Relaxed structures from a DFT study of N on O's site in amorphous In-Ga-Zn oxide (In:Ga:Zn = 10:1:1)

They can include metastable forms and reference structures, such as a clean host or a free molecule. Learned potentials proposed many of the starting structures, and made any amorphous part.

A periodic cell (Ga6In60NO104Zn6, charge -1), relaxed in HSE06:
177
Lattice="13.3122 0 0 0 13.3122 0 0 0 13.3122" pbc="T T T"
Zn 7.228 5.759 0.084
In 12.06 8.811 0.217
In 2.202 2.784 0.389
O 2.899 0.734 0.577
O 10.01 8.145 0.711
In 9.981 3.654 0.798
O 6.406 4.03 0.85
Zn 4.747 10.858 0.816
In 7.452 12.491 0.819
O 9.097 5.568 0.902
O 5.78 9.214 0.906
O 1.189 11.69 0.916
O 3.61 4.2 1.022
In 8.006 8.819 0.99
O 6.214 0.895 1.069
O 10.984 1.719 1.093
O 3.353 8.079 1.136
Zn 12.921 1.956 1.201
In 2.631 6.13 1.152
In 12.385 12.171 1.245
Ga 7.305 2.444 1.339
In 1.926 9.705 1.437
O 11.826 4.646 1.539
O 8.18 10.713 1.625
O 12.452 7.424 1.781
O 12 10.266 1.817
In 10.661 6.506 1.961
O 0.169 0.361 2.178
O 3.444 11.053 2.166
O 1.226 2.853 2.27
O 7.139 7.381 2.318
O 8.847 2.88 2.471
In 5.079 7.963 2.47
In 2.218 12.908 2.483
In 5.318 4.347 2.671
O 8.185 13.281 2.691
O 1.476 5.905 2.89
In 9.957 1.129 2.956
O 4.232 6.146 2.967
O 6.364 2.541 3.075
O 11.096 12.654 3.076
In 13.125 4.133 3.213
O 5.944 11.812 3.166
O 1.43 9.072 3.396
O 3.766 0.613 3.534
In 5.864 0.566 3.498
In 0.109 7.515 3.545
In 8.011 11.343 3.584
Ga 7.861 6.466 3.698
O 9.684 6.336 3.76
In 11.368 10.502 3.777
O 11.813 2.408 3.924
In 2.496 2.358 4.123
O 3.902 3.84 4.107
Ga 2.819 5.357 4.137
In 4.329 10.941 4.14
In 12.705 0.373 4.235
O 6.918 4.959 4.176
O 9.443 9.839 4.189
O 4.818 8.935 4.278
O 12.477 5.815 4.43
O 1.383 0.69 4.527
O 2.363 11.549 4.53
In 7.773 2.921 4.677
O 1.298 4.022 4.777
O 12.302 8.878 4.833
O 12.786 11.604 4.94
O 9.331 1.323 4.989
In 1.001 10.079 5.225
O 7.475 7.35 5.295
O 6.471 1.219 5.439
In 10.643 5.575 5.462
O 7.697 11.602 5.563
O 2.696 6.29 5.704
O 9.409 3.922 5.819
In 8.821 8.787 5.838
In 2.811 13.127 5.837
In 11.052 2.425 5.979
In 4.152 7.993 6
O 4.628 11.75 6.146
O 3.23 1.802 6.206
In 0.57 5.393 6.184
O 12.238 0.716 6.274
In 6.773 5.661 6.374
In 8.785 13.231 6.442
O 2.583 9.299 6.512
O 6.883 3.567 6.63
O 10.205 7.329 6.601
O 11.943 4.343 6.677
In 5.219 2.283 6.796
O 0.369 7.356 6.809
O 5.045 6.453 7.003
In 11.991 8.492 6.974
O 10.304 11.842 7.025
In 12.38 12.037 7.048
O 0.1 10.136 7.213
In 6.505 10.898 7.17
Zn 2.229 2.832 7.611
Zn 3.424 5.438 7.572
O 5.111 9.277 7.569
O 8.149 9.577 7.582
O 9.841 1.628 7.669
O 2.165 12.392 7.715
In 3.58 10.828 7.801
O 1.208 4.446 7.885
In 8.639 3.406 7.962
O 4.058 3.676 7.966
O 8.059 5.576 8.035
O 7.598 12.571 8.033
In 1.505 8.438 8.193
In 9.817 6.451 8.64
In 9.578 10.742 8.639
O 5.362 1.419 8.706
O 11.146 9.393 8.665
In 12.474 4.509 8.829
O 11.869 6.64 8.821
O 2.842 6.824 8.835
O 5.235 11.689 9.067
O 12.65 12.781 9.051
Ga 6.28 13.251 9.123
In 11.157 1.053 9.237
O 10.317 4.404 9.205
O 2.271 1.848 9.295
O 12.67 2.476 9.354
In 4.53 8.06 9.42
O 2.938 9.649 9.402
In 1.451 13.183 9.496
O 6.378 7.157 9.72
N 7.872 3.254 9.91
In 4.175 2.714 9.963
In 6.871 5.153 9.998
O 0.646 8.095 10.144
O 10.215 12.384 10.066
O 9.527 7.635 10.33
In 11.801 8.162 10.33
O 8.262 10.522 10.309
O 4.925 4.644 10.546
O 0.322 4.795 10.637
In 7.58 8.591 10.613
O 7.158 0.068 10.738
In 0.885 2.656 10.84
Ga 9.545 3.724 10.835
In 1.786 6.299 10.772
O 10.201 1.868 10.892
O 1.002 11.356 10.884
In 12.181 11.672 10.941
O 5.551 9.298 11.026
Ga 8.566 12.202 10.975
In 4.766 11.216 11.09
Zn 7.337 2.013 11.294
O 3.242 7.7 11.336
O 3.664 12.995 11.268
O 0.857 0.625 11.357
In 1.824 9.438 11.368
O 8.235 5.261 11.633
O 11.688 9.793 11.641
O 2.847 3.188 11.721
O 5.421 2.262 11.807
O 10.726 4.306 12.216
O 11.761 6.952 12.19
In 9.649 6.674 12.306
O 7.732 7.812 12.543
O 3.34 10.47 12.536
In 1.948 12.536 12.47
In 4.802 4.251 12.574
In 10.242 0.863 12.651
In 12.727 5.035 12.69
In 4.761 8.153 12.673
O 8.936 12.562 12.721
O 11.828 12.782 12.685
In 4.778 0.614 12.849
O 1.397 5.817 12.856
O 5.749 11.979 12.921
O 0.211 2.993 12.95
O 8.468 2.238 13.106
O 5.309 6.24 13.196
O 0.814 9.017 13.165
